Relaxed structures: P63/mmc MoSe2(0001) on Fm-3m GeTe(111)

7 cells of MoSe2(0001) on 4 of GeTe(111), with [41-50] along [01-1]; the film is strained by −4.0% and −4.0% in the plane and +2.4% along its normal. The learned potential PET-MAD placed the film on the substrate, for up to three pairs of terminations. DFT then relaxed up to 6 Å on each side of the interface, with the rest of the substrate held and the rest of the film rigid, and the same atoms of each slab alone.

The strained slab of P63/mmc MoSe2(0001) alone (28 Mo and 56 Se atoms), relaxed in r2SCAN+rVV10:
84
Lattice="4.2036 7.2808 0 -8.4071 0 0 0 0 38.4" pbc="T T F"
Se -4.865 0.492 7.433
Se -1.862 1.532 7.433
Se 1.141 2.572 7.433
Se -4.264 3.613 7.433
Se -1.262 4.653 7.433
Se 1.741 5.693 7.433
Se -3.664 6.733 7.433
Mo -3.062 0.147 9.135
Mo -0.059 1.187 9.135
Mo -5.464 2.227 9.135
Mo -2.461 3.267 9.135
Mo 0.541 4.307 9.135
Mo -4.863 5.347 9.135
Mo -1.861 6.387 9.135
Se -4.864 0.492 10.839
Se -1.862 1.533 10.839
Se 1.141 2.573 10.839
Se -4.264 3.613 10.839
Se -1.261 4.653 10.839
Se 1.741 5.693 10.839
Se -3.663 6.733 10.839
Se -3.066 0.147 14.14
Se -0.064 1.187 14.14
Se -5.468 2.227 14.14
Se -2.466 3.267 14.14
Se 0.537 4.307 14.14
Se -4.868 5.347 14.14
Se -1.865 6.387 14.14
Mo -4.867 0.494 15.843
Mo -1.865 1.534 15.843
Mo 1.138 2.574 15.843
Mo -4.267 3.614 15.843
Mo -1.264 4.654 15.843
Mo 1.738 5.694 15.843
Mo -3.666 6.734 15.843
Se -3.066 0.147 17.546
Se -0.063 1.187 17.546
Se -5.468 2.227 17.546
Se -2.465 3.267 17.546
Se 0.537 4.307 17.546
Se -4.867 5.347 17.546
Se -1.865 6.387 17.546
Se -4.867 0.491 20.857
Se -1.864 1.531 20.857
Se 1.138 2.571 20.857
Se -4.266 3.611 20.857
Se -1.264 4.652 20.857
Se 1.739 5.692 20.857
Se -3.666 6.732 20.857
Mo -3.066 0.144 22.559
Mo -0.063 1.184 22.559
Mo -5.468 2.224 22.559
Mo -2.465 3.264 22.559
Mo 0.537 4.305 22.559
Mo -4.867 5.345 22.559
Mo -1.865 6.385 22.559
Se -4.867 0.492 24.261
Se -1.864 1.532 24.261
Se 1.139 2.573 24.261
Se -4.266 3.613 24.261
Se -1.264 4.653 24.261
Se 1.739 5.693 24.261
Se -3.666 6.733 24.261
Se -3.063 0.149 27.573
Se -0.061 1.189 27.573
Se -5.465 2.229 27.573
Se -2.463 3.27 27.573
Se 0.54 4.31 27.573
Se -4.865 5.35 27.573
Se -1.862 6.39 27.573
Mo -4.864 0.497 29.268
Mo -1.862 1.537 29.268
Mo 1.141 2.577 29.268
Mo -4.264 3.617 29.268
Mo -1.261 4.657 29.268
Mo 1.741 5.697 29.268
Mo -3.663 6.737 29.268
Se -3.062 0.151 30.971
Se -0.06 1.191 30.971
Se -5.464 2.231 30.971
Se -2.462 3.271 30.971
Se 0.541 4.311 30.971
Se -4.864 5.351 30.971
Se -1.861 6.392 30.971
